Relaxed point defects in Al2TiO5 (Cmcm)

Each is one defect in a periodic cell, named by the atoms that it adds and removes. Nearby atoms may have rearranged, and its site needn't be the most stable one. Unless it was free, the lattice is the bulk crystal's, which may come from another functional.

One interstitial S atom (Al24O60STi12, charge +4), loosely relaxed in r2SCAN:
97
Lattice="3.5921 -9.347 0 8.9803 4.6735 0 3.5921 0 9.6707" pbc="T T T"
Al 3.396 -7.943 0.47
Al 5.404 -3.375 0.53
Al 8.93 -3.375 0.516
Al 7.227 1.316 0.541
Al 3.773 1.381 0.486
O 10.678 -2.913 0.617
O 3.566 -2.841 0.638
O 5.468 1.78 0.626
O 9.034 1.856 0.638
O 5.385 -8.178 0.675
Al 1.805 -3.468 0.725
O 7.178 -2.915 0.655
O 5.364 -5.196 1.036
O 8.961 -5.09 1.113
O 10.766 -0.49 1.141
O 3.619 -0.364 1.105
O 7.248 -0.404 1.131
O 8.987 4.327 1.097
S 1.763 -0.312 1.159
O 3.613 -7.165 2.286
O 7.148 -7.135 2.278
Ti 8.957 -6.377 2.41
O 5.399 -2.548 2.405
Ti 7.215 -1.723 2.406
O 7.188 2.182 2.421
Ti 5.376 -6.341 2.45
O 8.973 -2.492 2.454
Ti 3.639 -1.891 2.531
Ti 10.768 -1.782 2.458
O 10.791 2.009 2.474
Ti 8.952 2.773 2.575
O 12.59 -5.154 3.696
O 5.4 -5.092 3.706
O 8.962 -5.091 3.701
O 3.598 -0.474 3.681
O 10.789 -0.466 3.729
O 7.145 -0.412 3.692
O 5.392 -7.625 4.14
O 5.346 1.752 4.146
O 3.622 -2.98 4.18
O 10.793 -2.957 4.192
O 7.189 -2.915 4.203
O 8.969 1.69 4.205
Al 7.178 -8.07 4.275
Al 5.438 -3.374 4.289
Al 8.977 -3.368 4.282
Al 12.583 -3.412 4.317
Al 10.792 1.239 4.342
Al 7.113 1.294 4.306
Al 7.158 -1.3 5.324
Al 5.387 -6.048 5.371
Al 8.964 -5.971 5.359
Al 3.604 -1.303 5.392
Al 10.793 -1.346 5.397
Al 8.988 3.348 5.438
O 7.17 -6.452 5.458
O 10.768 -6.45 5.452
O 5.377 -1.802 5.466
O 12.595 -1.791 5.46
O 8.951 -1.736 5.496
O 10.81 2.865 5.488
O 5.407 -4.315 5.949
O 3.599 0.408 5.945
O 12.619 -4.278 5.961
O 8.953 -4.24 5.967
O 7.103 0.401 5.963
O 10.81 0.388 5.993
Ti 7.167 -7.609 7.207
O 8.967 -6.821 7.239
Ti 5.401 -3.045 7.171
Ti 8.981 -2.877 7.197
Ti 12.569 -2.943 7.247
O 10.78 -2.199 7.2
Ti 7.174 1.718 7.213
O 8.961 2.478 7.246
O 5.405 -6.82 7.275
Ti 10.779 1.714 7.264
O 3.68 -2.174 7.379
O 7.095 -2.157 7.398
O 7.061 -8.9 8.522
O 12.496 -4.257 8.523
O 8.956 -4.162 8.52
O 7.316 0.44 8.531
O 5.402 -4.124 8.638
O 10.82 0.437 8.553
Al 8.968 -5.848 8.917
O 9.049 -1.73 9.023
O 12.561 -1.735 8.977
O 10.735 2.94 9.001
Al 12.434 3.392 9.045
O 10.692 -6.47 9.073
O 7.235 -6.448 9.069
Al 12.551 -5.964 9.11
Al 7.344 -1.284 9.073
Al 10.81 -1.291 9.134
Al 14.333 -1.277 9.114
O 5.39 -1.165 9.481

One interstitial S atom (Al24O60STi12, charge -1, atomic moments summing to 0.7 μB), loosely relaxed in r2SCAN:
97
Lattice="3.5921 -9.347 0 8.9803 4.6735 0 3.5921 0 9.6707" pbc="T T T"
Al 1.751 -3.365 0.499
Al 5.437 -3.366 0.483
O 3.597 -2.918 0.543
Al 7.175 1.318 0.539
Al 3.592 -8.049 0.553
O 5.392 -7.585 0.632
Al 8.987 -3.351 0.562
O 7.205 -2.876 0.598
O 10.774 -2.9 0.626
Al 3.591 1.302 0.58
O 5.39 1.752 0.629
O 8.954 1.783 0.61
O 5.697 -5.093 1.037
O 10.452 -0.419 1.036
O 8.976 -5.089 1.118
O 3.596 -0.452 1.133
O 7.186 -0.402 1.122
O 8.968 4.241 1.119
O 7.221 -7.205 2.413
Ti 8.956 -6.409 2.411
Ti 5.31 -6.349 2.417
S 3.598 -4.779 2.411
O 12.575 -2.72 2.413
O 5.409 -2.493 2.412
O 8.947 -2.511 2.412
Ti 3.602 -1.776 2.413
Ti 7.213 -1.717 2.414
Ti 10.865 -1.669 2.409
O 7.178 2.188 2.415
O 10.763 2.182 2.412
Ti 8.968 2.943 2.415
O 8.981 -5.09 3.696
O 12.564 -5.11 3.711
O 3.594 -0.449 3.696
O 7.184 -0.398 3.705
O 5.723 -5.097 3.789
O 10.481 -0.413 3.788
O 5.395 -7.586 4.196
O 7.201 -2.875 4.221
O 10.779 -2.899 4.194
O 5.389 1.752 4.202
O 8.956 1.779 4.221
Al 7.185 -8.044 4.252
Al 5.436 -3.368 4.323
Al 12.575 -3.378 4.272
Al 8.988 -3.348 4.251
O 3.595 -2.918 4.28
Al 7.175 1.318 4.302
Al 10.735 1.312 4.335
Al 5.432 -5.991 5.391
Al 8.98 -5.974 5.361
O 12.584 -1.724 5.435
Al 3.591 -1.315 5.381
Al 7.189 -1.299 5.367
Al 10.753 -1.318 5.392
Al 8.965 3.361 5.383
O 7.215 -6.442 5.529
O 10.759 -6.416 5.493
O 5.396 -1.736 5.488
O 8.965 -1.749 5.522
O 10.766 2.933 5.48
O 8.981 -4.247 5.935
O 3.589 0.417 5.949
O 5.364 -4.252 5.984
O 12.568 -4.253 5.952
O 7.182 0.418 5.971
O 10.809 0.418 5.996
Ti 7.194 -7.618 7.247
O 5.396 -6.865 7.242
Ti 5.385 -2.922 7.248
Ti 8.97 -2.934 7.226
Ti 12.568 -2.937 7.242
O 10.777 -2.196 7.212
O 8.982 2.482 7.226
O 8.985 -6.878 7.287
O 3.585 -2.168 7.254
O 7.174 -2.179 7.265
Ti 7.19 1.727 7.267
Ti 10.775 1.746 7.256
O 7.181 -8.926 8.542
O 5.42 -4.252 8.511
O 8.962 -4.265 8.495
O 12.577 -4.245 8.536
O 10.771 0.431 8.543
O 7.185 0.413 8.561
O 12.56 -1.751 8.95
O 10.805 -6.441 8.981
O 5.372 -1.74 9.022
O 8.997 -1.742 9
O 10.761 2.94 9.013
O 7.184 -6.399 9.06
Al 9.016 -5.996 9.105
Al 12.569 -5.972 9.131
Al 7.186 -1.322 9.113
Al 10.785 -1.297 9.125
Al 14.34 -1.312 9.103
Al 12.558 3.366 9.123

One interstitial S atom (Al24O60STi12, charge +1, atomic moments summing to 0.8 μB), loosely relaxed in r2SCAN:
97
Lattice="3.5921 -9.347 0 8.9803 4.6735 0 3.5921 0 9.6707" pbc="T T T"
Al 3.645 -8.105 0.512
Al 1.771 -3.383 0.478
Al 5.373 -3.37 0.533
Al 8.932 -3.384 0.518
Al 3.624 1.306 0.52
Al 7.191 1.306 0.544
O 5.426 -7.602 0.612
O 10.771 -3 0.639
O 3.57 -2.917 0.6
O 7.163 -2.933 0.637
O 8.985 1.739 0.622
O 5.402 1.751 0.633
O 5.334 -5.113 1.144
O 8.966 -5.098 1.112
O 10.586 -0.48 1.056
O 3.602 -0.421 1.122
O 7.178 -0.424 1.119
O 9.001 4.203 1.089
O 12.637 -2.801 2.339
Ti 10.85 -1.956 2.263
O 7.195 -7.177 2.406
Ti 5.402 -6.497 2.409
Ti 8.991 -6.394 2.412
O 5.374 -2.487 2.434
O 8.971 -2.503 2.405
Ti 3.592 -1.697 2.424
Ti 7.183 -1.721 2.418
O 7.186 2.187 2.406
Ti 8.974 2.946 2.411
O 10.774 2.244 2.467
S 3.259 -4.811 2.744
O 10.859 -0.239 3.629
O 5.56 -5.097 3.709
O 9.012 -5.066 3.691
O 12.536 -5.109 3.714
O 3.602 -0.399 3.711
O 7.187 -0.401 3.695
O 10.811 -2.824 4.125
O 5.397 -7.582 4.19
O 7.202 -2.885 4.206
O 5.391 1.775 4.185
O 8.959 1.768 4.219
Al 7.205 -8.025 4.301
Al 12.59 -3.386 4.267
Al 5.426 -3.336 4.311
Al 8.99 -3.323 4.265
O 3.597 -2.849 4.314
Al 7.176 1.321 4.297
Al 10.739 1.484 4.391
Al 5.419 -5.963 5.379
Al 8.984 -5.956 5.359
O 9.016 -1.715 5.435
O 12.588 -1.712 5.449
Al 3.608 -1.285 5.41
Al 7.211 -1.289 5.372
Al 8.939 3.381 5.398
O 7.202 -6.419 5.493
O 10.756 -6.415 5.494
O 5.416 -1.718 5.503
Al 10.798 -1.301 5.453
O 10.751 2.99 5.512
O 9.01 -4.227 5.939
O 12.538 -4.229 5.941
O 10.747 0.444 5.943
O 5.392 -4.238 5.955
O 3.6 0.439 5.964
O 7.185 0.431 5.961
O 5.388 -6.85 7.247
Ti 5.403 -2.909 7.229
Ti 12.575 -2.943 7.246
O 3.586 -2.183 7.245
O 7.214 -2.185 7.231
O 10.784 -2.175 7.226
Ti 7.197 -7.608 7.255
O 8.975 -6.856 7.284
Ti 8.986 -2.951 7.253
Ti 7.176 1.73 7.257
Ti 10.765 1.741 7.277
O 8.97 2.49 7.253
O 7.196 -8.947 8.521
O 5.406 -4.256 8.5
O 8.979 -4.266 8.538
O 12.571 -4.264 8.519
O 7.203 0.409 8.534
O 10.785 0.411 8.532
O 10.783 -6.422 9.029
O 5.391 -1.757 8.99
O 8.986 -1.762 9.022
O 12.562 -1.787 9.012
Al 14.348 -1.305 9.046
O 10.775 2.916 9.016
O 7.163 -6.451 9.056
Al 8.978 -5.997 9.124
Al 12.57 -5.993 9.12
Al 7.19 -1.32 9.119
Al 10.77 -1.314 9.135
Al 12.575 3.337 9.098

One interstitial S atom (Al24O60STi12, charge +3, atomic moments summing to 0.8 μB), loosely relaxed in r2SCAN:
97
Lattice="3.5921 -9.347 0 8.9803 4.6735 0 3.5921 0 9.6707" pbc="T T T"
Al 1.771 -3.214 0.424
Al 3.648 -8.062 0.51
Al 5.387 -3.351 0.52
Al 8.916 -3.39 0.494
Al 3.623 1.326 0.502
Al 7.189 1.31 0.544
O 5.414 -7.585 0.64
O 3.577 -2.92 0.607
O 7.166 -2.917 0.618
O 8.986 1.744 0.631
O 5.403 1.76 0.634
O 10.768 -2.955 0.701
O 5.362 -5.096 1.13
O 8.984 -5.085 1.12
O 3.599 -0.399 1.102
O 7.181 -0.418 1.125
O 8.975 4.249 1.105
O 11.023 -0.348 1.264
O 7.205 -7.156 2.414
Ti 5.448 -6.457 2.408
Ti 9.005 -6.391 2.415
S 3.084 -4.662 2.407
O 12.6 -2.613 2.417
O 5.359 -2.467 2.412
O 8.925 -2.521 2.414
Ti 10.717 -2.153 2.416
Ti 7.121 -1.71 2.419
Ti 3.59 -1.645 2.41
O 7.194 2.192 2.409
O 10.778 2.25 2.41
Ti 8.969 2.962 2.41
O 11.027 -0.348 3.553
O 5.361 -5.093 3.7
O 8.981 -5.079 3.706
O 12.569 -5.099 3.714
O 3.606 -0.401 3.722
O 7.18 -0.419 3.701
O 10.767 -2.954 4.132
O 5.418 -7.586 4.188
O 3.58 -2.923 4.22
O 7.164 -2.912 4.213
O 8.986 1.741 4.186
O 5.401 1.766 4.187
Al 7.218 -8.021 4.304
Al 5.388 -3.356 4.316
Al 8.913 -3.387 4.349
Al 12.631 -3.387 4.298
Al 7.187 1.312 4.292
Al 10.752 1.454 4.399
Al 5.396 -5.987 5.364
Al 8.991 -5.986 5.368
O 9.024 -1.754 5.434
O 12.555 -1.772 5.447
Al 3.6 -1.29 5.408
Al 7.194 -1.301 5.381
Al 8.96 3.364 5.392
O 7.193 -6.417 5.476
O 10.778 -6.426 5.475
O 5.385 -1.758 5.491
O 10.773 2.959 5.499
Al 10.796 -1.33 5.585
O 10.749 0.418 5.912
O 5.383 -4.269 5.98
O 8.99 -4.262 5.979
O 12.566 -4.253 5.956
O 3.614 0.428 5.965
O 7.194 0.419 5.956
Ti 7.221 -7.618 7.228
O 5.388 -6.857 7.229
Ti 12.585 -2.981 7.249
Ti 5.383 -2.93 7.219
O 3.587 -2.187 7.244
O 7.192 -2.19 7.228
Ti 7.191 1.736 7.234
O 8.987 2.485 7.243
O 8.982 -6.853 7.269
Ti 8.966 -2.964 7.274
O 10.796 -2.194 7.275
Ti 10.768 1.732 7.282
O 7.171 -8.918 8.529
O 8.968 -4.262 8.543
O 12.587 -4.27 8.527
O 7.203 0.433 8.521
O 10.797 0.403 8.524
O 5.36 -4.249 8.581
Al 14.387 -1.324 8.921
O 7.164 -6.439 9.05
O 10.784 -6.417 9.025
O 8.98 -1.755 9.015
O 5.389 -1.714 8.982
O 10.778 2.911 9.009
Al 8.989 -5.991 9.115
Al 12.574 -6.002 9.131
O 12.615 -1.757 9.075
Al 7.202 -1.278 9.082
Al 10.783 -1.312 9.14
Al 12.553 3.379 9.095

One interstitial S atom (Al24O60STi12, charge +4), loosely relaxed in HSE06:
97
Lattice="3.5921 -9.347 0 8.9803 4.6735 0 3.5921 0 9.6707" pbc="T T T"
Al 3.394 -7.942 0.469
Al 5.406 -3.376 0.528
Al 8.929 -3.378 0.512
Al 7.228 1.316 0.54
Al 3.775 1.378 0.486
O 10.675 -2.908 0.624
O 3.567 -2.834 0.648
O 5.47 1.785 0.635
O 9.037 1.864 0.65
O 5.386 -8.192 0.683
Al 1.807 -3.467 0.725
O 7.18 -2.911 0.665
O 5.362 -5.196 1.039
O 8.962 -5.09 1.114
O 10.765 -0.489 1.141
O 3.602 -0.364 1.102
O 7.25 -0.404 1.135
S 1.76 -0.319 1.143
O 9.007 4.328 1.094
O 3.611 -7.14 2.281
O 7.146 -7.106 2.273
Ti 8.955 -6.363 2.408
O 5.398 -2.524 2.405
Ti 7.218 -1.711 2.406
O 7.19 2.208 2.423
Ti 5.374 -6.327 2.453
O 8.974 -2.465 2.459
Ti 3.643 -1.882 2.534
Ti 10.768 -1.768 2.459
O 10.793 2.024 2.478
Ti 8.949 2.78 2.583
O 12.593 -5.155 3.692
O 5.398 -5.09 3.705
O 8.963 -5.09 3.698
O 3.596 -0.474 3.675
O 10.79 -0.465 3.727
O 7.148 -0.41 3.689
O 5.39 -7.62 4.132
O 5.343 1.758 4.136
O 3.625 -2.971 4.173
O 10.794 -2.952 4.184
O 7.188 -2.909 4.197
O 8.968 1.698 4.2
Al 7.176 -8.071 4.28
Al 5.439 -3.372 4.293
Al 8.977 -3.368 4.284
Al 12.582 -3.415 4.323
Al 10.794 1.239 4.34
Al 7.11 1.295 4.309
Al 7.16 -1.295 5.318
Al 5.386 -6.048 5.371
Al 8.963 -5.97 5.356
Al 3.604 -1.302 5.388
Al 10.792 -1.347 5.396
Al 8.989 3.345 5.439
O 7.169 -6.455 5.463
O 10.766 -6.453 5.456
O 5.378 -1.802 5.472
O 12.594 -1.798 5.465
O 8.948 -1.742 5.502
O 10.812 2.859 5.495
O 3.597 0.408 5.947
O 5.404 -4.315 5.952
O 12.615 -4.28 5.962
O 8.952 -4.241 5.969
O 7.108 0.402 5.964
O 10.806 0.388 5.993
Ti 7.163 -7.62 7.208
O 8.965 -6.842 7.244
Ti 5.405 -3.059 7.172
Ti 12.567 -2.956 7.246
Ti 8.982 -2.892 7.197
O 10.779 -2.224 7.193
Ti 7.174 1.705 7.215
O 8.962 2.457 7.244
O 5.402 -6.838 7.276
Ti 10.777 1.699 7.264
O 3.682 -2.199 7.383
O 7.097 -2.177 7.404
O 7.055 -8.899 8.519
O 12.498 -4.258 8.519
O 8.958 -4.165 8.519
O 7.323 0.44 8.527
O 5.402 -4.125 8.636
O 10.817 0.436 8.551
Al 8.967 -5.851 8.921
O 9.052 -1.739 9.016
O 12.558 -1.742 8.968
O 10.736 2.932 8.994
Al 12.436 3.391 9.039
O 7.232 -6.451 9.066
O 10.693 -6.475 9.071
Al 12.554 -5.964 9.112
Al 7.346 -1.283 9.071
Al 10.81 -1.289 9.139
Al 14.328 -1.276 9.116
O 5.39 -1.155 9.477

One interstitial S atom (Al24O60STi12, charge +3, atomic moments summing to 0.8 μB), loosely relaxed in HSE06:
97
Lattice="3.5921 -9.347 0 8.9803 4.6735 0 3.5921 0 9.6707" pbc="T T T"
Al 1.772 -3.207 0.413
Al 3.649 -8.06 0.511
Al 5.386 -3.351 0.516
Al 8.913 -3.392 0.492
Al 3.62 1.325 0.499
Al 7.191 1.311 0.544
O 5.413 -7.579 0.642
O 3.576 -2.911 0.608
O 7.166 -2.911 0.623
O 5.404 1.762 0.64
O 8.989 1.751 0.635
O 10.766 -2.957 0.723
O 5.368 -5.092 1.129
O 8.98 -5.087 1.121
O 3.596 -0.4 1.104
O 7.184 -0.417 1.126
O 8.981 4.25 1.107
O 11.045 -0.343 1.273
O 7.203 -7.127 2.414
Ti 5.45 -6.436 2.406
Ti 9.004 -6.379 2.415
S 3.082 -4.634 2.409
O 12.601 -2.572 2.417
O 8.924 -2.488 2.414
O 5.359 -2.444 2.411
Ti 10.709 -2.156 2.416
Ti 7.12 -1.693 2.421
Ti 3.589 -1.634 2.409
O 7.194 2.217 2.409
O 10.78 2.268 2.41
Ti 8.971 2.975 2.411
O 11.045 -0.342 3.545
O 5.368 -5.088 3.699
O 8.979 -5.079 3.704
O 12.574 -5.096 3.711
O 3.603 -0.402 3.719
O 7.183 -0.418 3.701
O 10.765 -2.955 4.111
O 5.417 -7.579 4.185
O 3.579 -2.915 4.218
O 7.163 -2.906 4.209
O 8.988 1.747 4.181
O 5.401 1.768 4.18
Al 7.216 -8.021 4.305
Al 5.387 -3.355 4.318
Al 12.633 -3.385 4.296
Al 7.187 1.312 4.295
Al 8.911 -3.39 4.353
Al 10.751 1.458 4.411
Al 5.396 -5.988 5.356
Al 8.989 -5.989 5.364
O 9.028 -1.765 5.443
O 12.552 -1.779 5.45
Al 3.601 -1.292 5.404
Al 7.196 -1.302 5.379
Al 8.956 3.362 5.39
O 7.192 -6.424 5.484
O 10.775 -6.432 5.484
O 5.386 -1.76 5.5
O 10.771 2.954 5.51
Al 10.795 -1.331 5.599
O 10.75 0.418 5.915
O 5.378 -4.272 5.982
O 8.984 -4.266 5.981
O 12.565 -4.256 5.956
O 3.613 0.425 5.967
O 7.193 0.417 5.958
Ti 7.221 -7.633 7.227
O 5.385 -6.878 7.229
Ti 12.585 -3 7.247
Ti 5.381 -2.941 7.212
O 3.586 -2.213 7.244
O 7.191 -2.218 7.227
Ti 7.189 1.72 7.237
O 8.986 2.458 7.244
O 8.98 -6.881 7.271
Ti 8.961 -2.982 7.276
O 10.796 -2.218 7.274
Ti 10.767 1.721 7.289
O 7.17 -8.918 8.53
O 8.965 -4.266 8.541
O 12.583 -4.273 8.525
O 7.202 0.429 8.52
O 10.798 0.401 8.523
O 5.361 -4.247 8.579
Al 14.385 -1.322 8.907
O 7.159 -6.445 9.046
O 10.783 -6.424 9.017
O 8.982 -1.758 9.005
O 5.389 -1.718 8.969
O 10.777 2.905 9.002
Al 8.989 -5.993 9.12
Al 12.572 -6.005 9.134
O 12.618 -1.766 9.068
Al 7.205 -1.28 9.085
Al 10.784 -1.314 9.144
Al 12.551 3.381 9.097

One interstitial S atom (Al24O60STi12, charge +2), loosely relaxed in HSE06:
97
Lattice="3.5921 -9.347 0 8.9803 4.6735 0 3.5921 0 9.6707" pbc="T T T"
Al 1.766 -3.212 0.408
Al 3.664 -8.086 0.512
Al 5.381 -3.358 0.534
Al 8.94 -3.365 0.543
Al 3.627 1.322 0.501
Al 7.19 1.309 0.545
O 5.426 -7.585 0.613
O 3.576 -2.886 0.586
O 7.17 -2.916 0.636
O 5.404 1.768 0.643
O 8.977 1.766 0.612
O 10.799 -2.926 0.702
O 5.343 -5.108 1.132
O 8.995 -5.083 1.128
O 3.605 -0.398 1.114
O 7.188 -0.418 1.132
O 8.979 4.227 1.097
O 10.832 -0.251 1.225
O 7.194 -7.123 2.414
Ti 5.423 -6.463 2.405
Ti 9.002 -6.381 2.415
S 2.941 -4.804 2.399
O 12.677 -2.779 2.418
O 5.369 -2.46 2.413
O 8.967 -2.494 2.416
Ti 10.861 -2.118 2.419
Ti 3.593 -1.658 2.411
Ti 7.173 -1.712 2.421
O 7.193 2.208 2.409
O 10.776 2.287 2.411
Ti 8.973 2.969 2.412
O 10.843 -0.259 3.582
O 5.339 -5.105 3.685
O 8.994 -5.078 3.699
O 12.569 -5.12 3.729
O 3.608 -0.4 3.712
O 7.188 -0.42 3.7
O 10.802 -2.928 4.136
O 5.43 -7.584 4.216
O 3.576 -2.89 4.233
O 7.168 -2.914 4.196
O 5.4 1.771 4.181
O 8.974 1.758 4.203
Al 7.22 -8.025 4.31
Al 5.379 -3.359 4.285
Al 8.939 -3.365 4.306
Al 12.65 -3.414 4.309
Al 7.185 1.308 4.296
Al 10.745 1.453 4.404
Al 5.398 -5.982 5.354
Al 8.989 -5.973 5.364
O 9.023 -1.756 5.435
O 12.566 -1.765 5.449
Al 3.603 -1.298 5.391
Al 7.198 -1.306 5.371
Al 8.952 3.355 5.404
O 7.198 -6.415 5.49
O 10.765 -6.427 5.496
O 5.394 -1.752 5.496
Al 10.797 -1.325 5.538
O 10.767 2.956 5.513
O 10.759 0.42 5.938
O 5.386 -4.261 5.956
O 12.573 -4.257 5.975
O 8.993 -4.247 5.963
O 3.617 0.426 5.971
O 7.187 0.416 5.96
Ti 7.212 -7.624 7.234
O 5.387 -6.868 7.248
Ti 5.391 -2.938 7.2
O 3.588 -2.214 7.243
O 7.201 -2.219 7.223
Ti 7.186 1.718 7.241
O 8.98 2.458 7.241
O 8.978 -6.881 7.278
Ti 8.975 -2.973 7.267
Ti 12.586 -2.981 7.26
O 10.8 -2.208 7.256
Ti 10.768 1.721 7.284
O 7.174 -8.921 8.526
O 8.979 -4.26 8.541
O 5.373 -4.243 8.544
O 12.585 -4.248 8.547
O 7.213 0.423 8.523
O 10.791 0.408 8.533
O 10.791 -6.417 9.015
O 8.994 -1.754 9.002
O 5.388 -1.713 8.961
Al 14.384 -1.31 8.968
O 10.768 2.916 8.992
O 7.168 -6.432 9.052
Al 8.992 -5.989 9.122
Al 12.574 -5.984 9.135
O 12.609 -1.755 9.072
Al 7.21 -1.292 9.101
Al 12.549 3.369 9.087
Al 10.784 -1.311 9.15

One interstitial S atom (Al24O60STi12, charge +1, atomic moments summing to 0.8 μB), loosely relaxed in HSE06:
97
Lattice="3.5921 -9.347 0 8.9803 4.6735 0 3.5921 0 9.6707" pbc="T T T"
Al 3.65 -8.102 0.511
Al 1.775 -3.385 0.468
Al 5.368 -3.372 0.533
Al 8.93 -3.383 0.52
Al 3.627 1.305 0.512
Al 7.194 1.304 0.545
O 5.432 -7.596 0.614
O 3.567 -2.911 0.607
O 7.158 -2.93 0.646
O 8.99 1.742 0.63
O 5.404 1.756 0.64
O 10.77 -2.992 0.654
O 5.318 -5.115 1.145
O 8.966 -5.098 1.114
O 10.62 -0.477 1.054
O 3.603 -0.42 1.122
O 7.18 -0.425 1.123
O 9.003 4.206 1.093
O 12.646 -2.771 2.333
Ti 10.857 -1.942 2.259
O 7.194 -7.149 2.405
Ti 5.41 -6.485 2.405
Ti 8.995 -6.382 2.41
O 5.372 -2.464 2.438
O 8.971 -2.476 2.405
Ti 3.588 -1.683 2.424
Ti 7.184 -1.711 2.42
O 7.187 2.212 2.406
Ti 8.976 2.962 2.414
O 10.772 2.276 2.477
S 3.234 -4.799 2.745
O 10.853 -0.22 3.628
O 5.528 -5.098 3.7
O 9.013 -5.065 3.685
O 12.538 -5.103 3.711
O 3.604 -0.398 3.709
O 7.189 -0.403 3.693
O 10.813 -2.809 4.11
O 5.4 -7.576 4.184
O 7.199 -2.886 4.198
O 5.392 1.78 4.178
O 8.956 1.778 4.219
Al 7.206 -8.026 4.307
Al 12.593 -3.379 4.268
Al 5.422 -3.34 4.306
Al 8.991 -3.322 4.263
O 3.593 -2.851 4.304
Al 7.176 1.319 4.302
Al 10.734 1.491 4.4
Al 5.415 -5.965 5.372
Al 8.984 -5.956 5.353
O 9.016 -1.725 5.443
Al 3.611 -1.288 5.409
Al 7.211 -1.292 5.369
Al 8.937 3.384 5.398
O 7.201 -6.423 5.497
O 10.754 -6.417 5.505
O 5.417 -1.728 5.508
O 12.586 -1.719 5.457
Al 10.797 -1.303 5.462
O 10.751 2.987 5.522
O 9.008 -4.228 5.938
O 12.538 -4.228 5.944
O 10.751 0.443 5.948
O 5.396 -4.241 5.95
O 3.604 0.435 5.966
O 7.184 0.428 5.963
O 5.387 -6.875 7.248
Ti 12.575 -2.957 7.248
Ti 5.403 -2.927 7.223
O 3.588 -2.209 7.244
O 7.213 -2.214 7.232
O 10.782 -2.199 7.227
Ti 7.198 -7.624 7.256
O 8.974 -6.882 7.286
Ti 8.983 -2.968 7.253
Ti 7.176 1.717 7.256
Ti 10.767 1.726 7.281
O 8.973 2.463 7.256
O 7.198 -8.948 8.521
O 5.407 -4.259 8.495
O 8.977 -4.267 8.537
O 12.57 -4.263 8.519
O 7.203 0.408 8.53
O 10.786 0.408 8.533
O 7.164 -6.46 9.048
O 10.784 -6.425 9.021
O 5.392 -1.764 8.98
O 8.984 -1.767 9.015
O 12.563 -1.79 9.012
Al 14.352 -1.307 9.045
O 10.778 2.91 9.01
Al 8.977 -5.999 9.124
Al 12.572 -5.993 9.121
Al 7.19 -1.32 9.119
Al 10.768 -1.316 9.141
Al 12.577 3.337 9.101

One interstitial S atom (Al24O60STi12), relaxed in HSE06:
97
Lattice="3.5921 -9.347 0 8.9803 4.6735 0 3.5921 0 9.6707" pbc="T T T"
Al 3.638 -8.092 0.527
Al 1.764 -3.42 0.487
Al 8.937 -3.38 0.512
Al 5.369 -3.35 0.521
Al 7.183 1.309 0.542
O 5.41 -7.57 0.631
O 10.761 -2.974 0.624
O 3.559 -2.897 0.584
O 7.164 -2.92 0.635
Al 3.598 1.321 0.564
O 5.394 1.757 0.642
O 8.979 1.759 0.62
O 10.432 -0.491 0.995
O 8.963 -5.093 1.116
O 3.589 -0.426 1.137
O 7.177 -0.419 1.119
O 8.999 4.208 1.101
O 5.311 -5.075 1.153
Ti 10.86 -1.845 2.222
O 12.606 -2.771 2.345
O 7.19 -7.146 2.409
Ti 8.967 -6.384 2.414
O 5.38 -2.472 2.422
O 8.954 -2.464 2.414
Ti 3.589 -1.716 2.425
Ti 7.191 -1.705 2.42
O 7.181 2.212 2.41
Ti 8.972 2.948 2.408
Ti 5.33 -6.388 2.48
O 10.769 2.239 2.467
S 3.365 -4.836 2.689
O 9.009 -5.066 3.689
O 12.546 -5.119 3.705
O 3.599 -0.409 3.702
O 7.18 -0.391 3.695
O 10.965 -0.292 3.668
O 5.796 -5.104 3.764
O 10.803 -2.825 4.128
O 5.387 -7.575 4.194
Al 8.999 -3.313 4.249
O 7.205 -2.854 4.211
O 5.387 1.777 4.185
O 8.969 1.752 4.211
Al 7.195 -8.03 4.287
Al 5.446 -3.372 4.306
Al 12.572 -3.387 4.256
O 3.617 -2.849 4.3
Al 7.175 1.323 4.303
Al 10.763 1.441 4.372
Al 5.446 -5.967 5.388
Al 8.987 -5.957 5.35
O 9.016 -1.711 5.444
Al 3.614 -1.293 5.399
Al 7.211 -1.287 5.369
Al 10.813 -1.31 5.412
Al 8.949 3.368 5.386
O 7.221 -6.446 5.54
O 10.759 -6.422 5.495
O 5.418 -1.72 5.523
O 12.604 -1.729 5.468
O 10.756 2.962 5.504
O 8.996 -4.228 5.936
O 12.539 -4.245 5.935
O 5.367 -4.24 5.962
O 3.594 0.429 5.962
O 7.185 0.432 5.971
O 10.754 0.433 5.953
Ti 8.984 -2.963 7.241
Ti 12.567 -2.96 7.231
Ti 5.402 -2.914 7.229
O 3.579 -2.208 7.245
O 7.215 -2.206 7.233
O 10.774 -2.212 7.206
Ti 7.202 -7.627 7.261
O 5.391 -6.885 7.25
O 8.983 -6.889 7.3
Ti 7.175 1.715 7.274
Ti 10.767 1.724 7.268
O 8.971 2.46 7.253
O 7.197 -8.948 8.531
O 5.426 -4.255 8.487
O 8.981 -4.262 8.535
O 12.569 -4.269 8.513
O 10.781 0.413 8.531
O 7.191 0.419 8.554
O 7.155 -6.442 9.049
O 10.78 -6.416 9.032
O 5.382 -1.758 8.973
O 8.983 -1.755 9.014
O 12.538 -1.802 8.958
Al 14.323 -1.313 9.036
O 10.769 2.913 9.011
Al 8.97 -5.995 9.146
Al 12.566 -5.991 9.127
Al 7.178 -1.314 9.129
Al 10.765 -1.311 9.135
Al 12.571 3.339 9.108
